Relaxed structures: Pmn21 Cu2ZnSiS4(110) on I41/amd HfSiO4(110)

1 cell of Cu2ZnSiS4(110) on 2 of HfSiO4(110), with [001] along [001]; the film is strained by −2.2% and −4.2% in the plane and +3.2% along its normal. The learned potential PET-MAD placed the film on the substrate, for up to three pairs of terminations. DFT then relaxed up to 6 Å on each side of the interface, with the rest of the substrate held and the rest of the film rigid, and the same atoms of each slab alone.

The interface (16 Cu, 16 Hf, 64 O, 32 S, 24 Si and 8 Zn atoms), relaxed in r2SCAN+rVV10:
160
Lattice="3.2248 5.0152 0 -7.7998 5.0152 0 0 0 51.84" pbc="T T F"
O -1.344 1.078 6.619
O -0.925 3.926 6.603
O -3.632 6.093 6.619
O -3.213 8.941 6.603
Si -1.143 2.507 7.4
Si -3.43 7.522 7.4
Hf -5.045 5.013 7.661
Hf 0.467 5.013 7.661
O -2.492 2.213 8.352
O 0.192 2.814 8.37
O -4.78 7.228 8.352
O -2.095 7.83 8.37
O -6.482 5.442 9.046
O -0.97 5.442 9.046
O -3.614 4.593 9.057
O 1.898 4.593 9.057
Si -0.001 0.001 9.901
Hf -3.9 2.509 9.868
Hf 1.612 2.509 9.868
Si -2.289 5.016 9.901
O -0.131 1.361 10.758
O -2.152 3.653 10.753
O -2.419 6.377 10.758
O -4.44 8.668 10.753
O -4.907 3.651 11.349
O 0.606 3.651 11.349
O -5.18 6.379 11.346
O 0.333 6.379 11.346
Hf -1.144 2.508 12.211
Si -5.044 5.015 12.211
Si 0.469 5.015 12.211
Hf -3.431 7.523 12.211
O -6.348 4.573 13.069
O -0.835 4.574 13.069
O -3.74 5.457 13.069
O 1.773 5.457 13.069
O 0.308 2.066 13.671
O -2.596 2.949 13.671
O -1.979 7.081 13.671
O -4.883 7.965 13.671
Hf 0 0 14.529
Si -3.9 2.508 14.529
Si 1.612 2.508 14.529
Hf -2.288 5.015 14.529
O -4.039 3.877 15.387
O 1.473 3.877 15.387
O -6.048 6.153 15.387
O -0.536 6.153 15.387
O -1.005 1.138 15.989
O -1.283 3.877 15.989
O -3.292 6.153 15.989
O -3.571 8.893 15.989
Si -1.144 2.508 16.847
Hf -5.044 5.015 16.847
Hf 0.469 5.015 16.847
Si -3.431 7.523 16.847
O -2.448 2.066 17.705
O 0.16 2.949 17.705
O -4.735 7.081 17.705
O -2.127 7.965 17.705
O -3.592 4.574 18.308
O 1.921 4.574 18.308
O -6.496 5.457 18.308
O -0.984 5.457 18.308
Si 0 0 19.166
Hf -3.9 2.508 19.166
Hf 1.612 2.508 19.166
Si -2.288 5.015 19.166
O -0.144 1.384 19.992
O -2.156 3.651 20.023
O -2.433 6.385 20.023
O -4.437 8.676 20.054
O 0.601 3.664 20.602
O 0.303 6.385 20.634
O -4.909 3.643 20.653
O -5.201 6.387 20.677
Hf -1.144 2.508 21.456
Si -5.024 5.009 21.515
Si 0.474 5.016 21.477
Hf -3.419 7.503 21.524
O 1.842 5.458 22.244
O -3.678 5.434 22.317
O -6.319 4.564 22.407
O -0.82 4.556 22.351
O 0.329 2.084 22.867
O -2.529 2.844 22.989
O -2.006 7.093 23.02
O -4.787 7.88 23.109
Hf -0.002 0.048 23.725
Hf -2.256 4.941 23.792
Si -3.895 2.528 23.886
Si 1.56 2.578 23.859
O 1.448 4.099 24.411
O -3.899 3.978 24.584
O -0.652 6.132 24.707
O -6.396 6.269 24.803
S -1.106 3.514 26.046
Zn 0.464 5.228 26.162
Cu 0.334 1.877 26.653
S 2.701 4.851 26.751
S -3.739 5.322 27.273
Si -2.485 3.715 27.722
S -0.242 6.84 27.758
Cu -2.413 6.893 27.98
S -6.324 7.296 28.535
Si -5.116 9.038 28.709
Cu -5.081 5.489 29.094
S -3.086 8.618 29.151
S -1.548 3.967 29.666
Cu -0.283 5.805 29.764
Zn -0.095 2.24 30.224
S 1.899 5.304 30.205
S -4.313 5.78 31.214
Zn -2.998 7.653 31.246
Cu -2.924 4.015 31.495
S -0.796 7.083 31.61
Cu 1.986 4.382 32.265
S 0.756 2.516 32.394
Si -5.752 5.888 32.776
S -3.659 9.111 32.851
S -1.917 4.441 33.493
Si -0.767 6.219 33.569
S 1.264 5.733 33.952
Cu -0.761 2.599 34.092
S -4.916 6.186 34.724
Cu -3.598 7.988 34.811
S -1.437 7.474 35.147
Zn -3.462 4.425 35.184
Zn 1.379 4.859 36.115
S 0.093 2.951 36.163
Cu -6.348 6.202 36.487
S -4.228 9.282 36.576
Cu -1.403 6.561 37.222
S -2.632 4.695 37.351
Si -1.341 3.052 37.732
S 0.752 6.275 37.808
S -5.306 6.62 38.45
Si -4.156 8.398 38.525
S -2.124 7.912 38.908
Cu -4.149 4.779 39.048
S -0.505 3.349 39.681
Cu 0.813 5.152 39.767
Zn 0.918 1.595 40.063
S 2.968 4.656 40.081
S -3.212 5.069 41.094
Zn -1.939 7.001 41.058
Cu -1.859 3.309 41.621
S 0.233 6.379 41.623
S -5.939 6.941 42.133
Cu -4.858 8.938 42.217
Si -4.721 5.272 42.59
S -2.664 8.51 42.633
Cu 0.065 1.66 43.356
S -0.799 3.684 43.613
Si 0.367 5.491 43.614
S 2.301 4.908 44.128
Cu -2.348 7.007 44.215
Zn -2.847 3.701 44.546
S -4.033 5.615 44.579
S -0.392 6.713 45.209

The strained slab of Pmn21 Cu2ZnSiS4(110) alone (16 Cu, 32 S, 8 Si and 8 Zn atoms), relaxed in r2SCAN+rVV10:
64
Lattice="3.2248 5.0152 0 -7.7998 5.0152 0 0 0 33.6" pbc="T T F"
S -0.984 3.525 7.232
S 2.75 4.748 7.859
Zn 0.521 5.05 7.899
Cu 0.096 1.841 8.19
S -3.758 5.232 8.347
Si -2.415 3.714 8.826
S -0.344 6.91 8.812
Cu -2.529 6.857 9.102
S -6.242 7.218 9.806
Si -5.085 9.008 9.857
Cu -4.964 5.397 10.248
S -3.068 8.586 10.332
S -1.552 3.949 10.815
Cu -0.268 5.782 10.797
S 1.894 5.283 11.344
Zn -0.103 2.225 11.396
S -4.281 5.732 12.39
Zn -2.976 7.606 12.415
Cu -2.908 3.953 12.655
S -0.775 7.022 12.745
Cu 1.998 4.345 13.417
S 0.769 2.479 13.546
Si -5.74 5.851 13.928
S -3.646 9.074 14.003
S -1.905 4.404 14.646
Si -0.755 6.182 14.721
S 1.277 5.696 15.104
Cu -0.748 2.562 15.244
S -4.903 6.149 15.877
Cu -3.586 7.951 15.963
Zn -3.449 4.388 16.336
S -1.425 7.437 16.299
S 0.106 2.914 17.316
Zn 1.391 4.822 17.267
Cu -6.335 6.164 17.64
S -4.215 9.245 17.729
Cu -1.391 6.524 18.374
S -2.62 4.658 18.503
Si -1.329 3.015 18.884
S 0.765 6.238 18.96
S -5.294 6.582 19.602
Si -4.143 8.361 19.678
S -2.112 7.875 20.061
Cu -4.137 4.741 20.201
S -0.492 3.312 20.833
Cu 0.825 5.114 20.92
Zn 0.93 1.558 21.216
S -4.82 9.634 21.233
S -3.2 5.031 22.246
Zn -1.926 6.964 22.21
Cu -1.847 3.272 22.773
S 0.245 6.342 22.776
S -5.926 6.904 23.285
Cu -4.846 8.901 23.369
Si -4.709 5.235 23.742
S -2.651 8.473 23.785
Cu 0.078 1.623 24.508
S -0.787 3.647 24.765
Si 0.379 5.454 24.767
S 2.314 4.871 25.28
Cu -2.336 6.97 25.367
Zn -2.834 3.664 25.698
S -4.02 5.577 25.732
S -0.379 6.676 26.362
